Relaxed structures: Pm-3n Nb3Pt(100) on Fm-3m Cu(100)

1 cell of Nb3Pt(100) on 4 of Cu(100), with [001] along [011]; the film is strained by −2.2% and −2.2% in the plane and +1.9% along its normal. The learned potential PET-MAD placed the film on the substrate, for up to three pairs of terminations. DFT then relaxed up to 6 Å on each side of the interface, with the rest of the substrate held and the rest of the film rigid, and the same atoms of each slab alone.

The interface (28 Cu, 15 Nb and 5 Pt atoms), relaxed in r2SCAN+rVV10:
48
Lattice="5.0479 0 0 0 5.0479 0 0 0 38.4" pbc="T T F"
Cu 0 2.523 7.151
Cu 2.524 2.523 7.151
Cu 0 5.047 7.151
Cu 2.524 5.047 7.151
Cu 1.261 1.261 8.869
Cu 3.785 1.261 8.869
Cu 1.261 3.784 8.869
Cu 3.785 3.784 8.869
Cu 0.001 0.001 10.647
Cu 2.525 0.001 10.647
Cu 0.001 2.525 10.647
Cu 2.525 2.525 10.647
Cu 1.262 1.262 12.401
Cu 3.786 1.262 12.401
Cu 1.262 3.786 12.401
Cu 3.786 3.786 12.401
Cu 2.521 0.009 14.155
Cu 5.045 0.006 14.173
Cu 2.521 2.518 14.155
Cu 5.045 2.521 14.173
Cu 1.275 3.789 15.917
Cu 3.762 3.789 15.916
Cu 1.279 1.265 15.957
Cu 3.757 1.265 15.956
Cu 5.038 0.008 17.648
Cu 5.039 2.524 17.647
Cu 2.516 2.58 17.79
Cu 2.516 5.008 17.786
Nb 1.25 1.268 19.799
Nb 3.765 1.267 19.806
Pt 5.029 3.791 19.846
Nb 2.505 3.791 20.8
Pt 2.507 1.269 22.321
Nb 5.032 0.009 22.365
Nb 5.031 2.529 22.367
Nb 2.503 3.793 23.547
Nb 1.248 1.27 24.939
Nb 3.764 1.268 24.938
Pt 5.026 3.795 24.935
Nb 2.501 3.795 26.218
Pt 2.5 1.272 27.504
Nb 5.022 0.007 27.574
Nb 5.022 2.54 27.572
Nb 2.5 3.795 28.835
Nb 1.267 1.271 30.074
Nb 3.739 1.273 30.072
Pt 5.025 3.796 30.172
Nb 2.498 3.794 31.287

The strained slab of Pm-3n Nb3Pt(100) alone (15 Nb and 5 Pt atoms), relaxed in r2SCAN+rVV10:
20
Lattice="5.0479 0 0 0 5.0479 0 0 0 25.6" pbc="T T F"
Nb 1.232 1.29 7.04
Nb 3.733 1.29 7.042
Pt 5.006 3.814 7.154
Nb 2.482 3.814 8.077
Pt 2.482 1.29 9.543
Nb 5.006 0.04 9.623
Nb 5.006 2.541 9.624
Nb 2.48 3.814 10.806
Nb 1.225 1.291 12.179
Nb 3.742 1.288 12.178
Pt 5.003 3.815 12.175
Nb 2.478 3.815 13.457
Pt 2.477 1.292 14.744
Nb 5 0.027 14.814
Nb 5 2.56 14.812
Nb 2.478 3.815 16.075
Nb 1.245 1.291 17.314
Nb 3.717 1.293 17.312
Pt 5.003 3.816 17.412
Nb 2.476 3.814 18.527

The interface (28 Cu, 15 Nb and 5 Pt atoms), relaxed in r2SCAN+rVV10:
48
Lattice="5.0479 0 0 0 5.0479 0 0 0 38.4" pbc="T T F"
Cu 0 2.523 7.419
Cu 2.524 2.523 7.419
Cu 0 5.047 7.419
Cu 2.524 5.047 7.419
Cu 1.261 1.261 9.137
Cu 3.785 1.261 9.137
Cu 1.261 3.784 9.137
Cu 3.785 3.784 9.137
Cu 0.001 0.001 10.915
Cu 2.525 0.001 10.915
Cu 0.001 2.525 10.915
Cu 2.525 2.525 10.915
Cu 1.262 1.262 12.668
Cu 3.786 1.262 12.668
Cu 1.262 3.786 12.668
Cu 3.786 3.786 12.668
Cu 0.018 5.045 14.412
Cu 2.506 5.045 14.408
Cu 0.005 2.526 14.463
Cu 2.519 2.526 14.459
Cu 1.268 1.209 16.248
Cu 3.781 1.18 16.155
Cu 3.782 3.868 16.173
Cu 1.267 3.838 16.268
Cu 2.65 2.512 17.793
Cu 4.941 2.507 17.753
Cu 2.5 0.024 18.311
Cu 5.023 0.021 18.305
Nb 1.231 2.726 19.707
Nb 3.757 1.396 20.5
Nb 3.755 3.89 20.655
Pt 1.231 0.171 20.824
Nb 1.232 2.66 22.185
Nb 2.498 0.136 23.333
Nb 5.016 0.136 23.336
Pt 3.756 2.638 23.349
Nb 1.232 2.657 24.724
Pt 1.232 0.13 25.972
Nb 3.754 1.396 25.969
Nb 3.758 3.912 25.968
Nb 1.233 2.652 27.314
Nb 2.499 0.126 28.545
Nb 5.02 0.127 28.542
Pt 3.759 2.653 28.532
Nb 1.237 2.652 30.013
Pt 1.222 0.125 31.019
Nb 3.747 1.434 31.064
Nb 3.752 3.887 31.074

The strained slab of Pm-3n Nb3Pt(100) alone (15 Nb and 5 Pt atoms), relaxed in r2SCAN+rVV10:
20
Lattice="5.0479 0 0 0 5.0479 0 0 0 25.6" pbc="T T F"
Nb 1.231 2.638 7.035
Pt 1.23 0.116 8.096
Nb 3.754 1.417 8.249
Nb 3.754 3.873 8.244
Nb 1.231 2.642 9.528
Nb 2.493 0.118 10.766
Nb 5.016 0.119 10.767
Pt 3.755 2.644 10.862
Nb 1.231 2.644 12.153
Pt 1.231 0.12 13.422
Nb 3.753 1.386 13.419
Nb 3.756 3.902 13.418
Nb 1.231 2.643 14.764
Nb 2.497 0.116 15.995
Nb 5.019 0.117 15.992
Pt 3.757 2.643 15.982
Nb 1.235 2.642 17.463
Pt 1.221 0.116 18.469
Nb 3.745 1.424 18.514
Nb 3.751 3.878 18.523
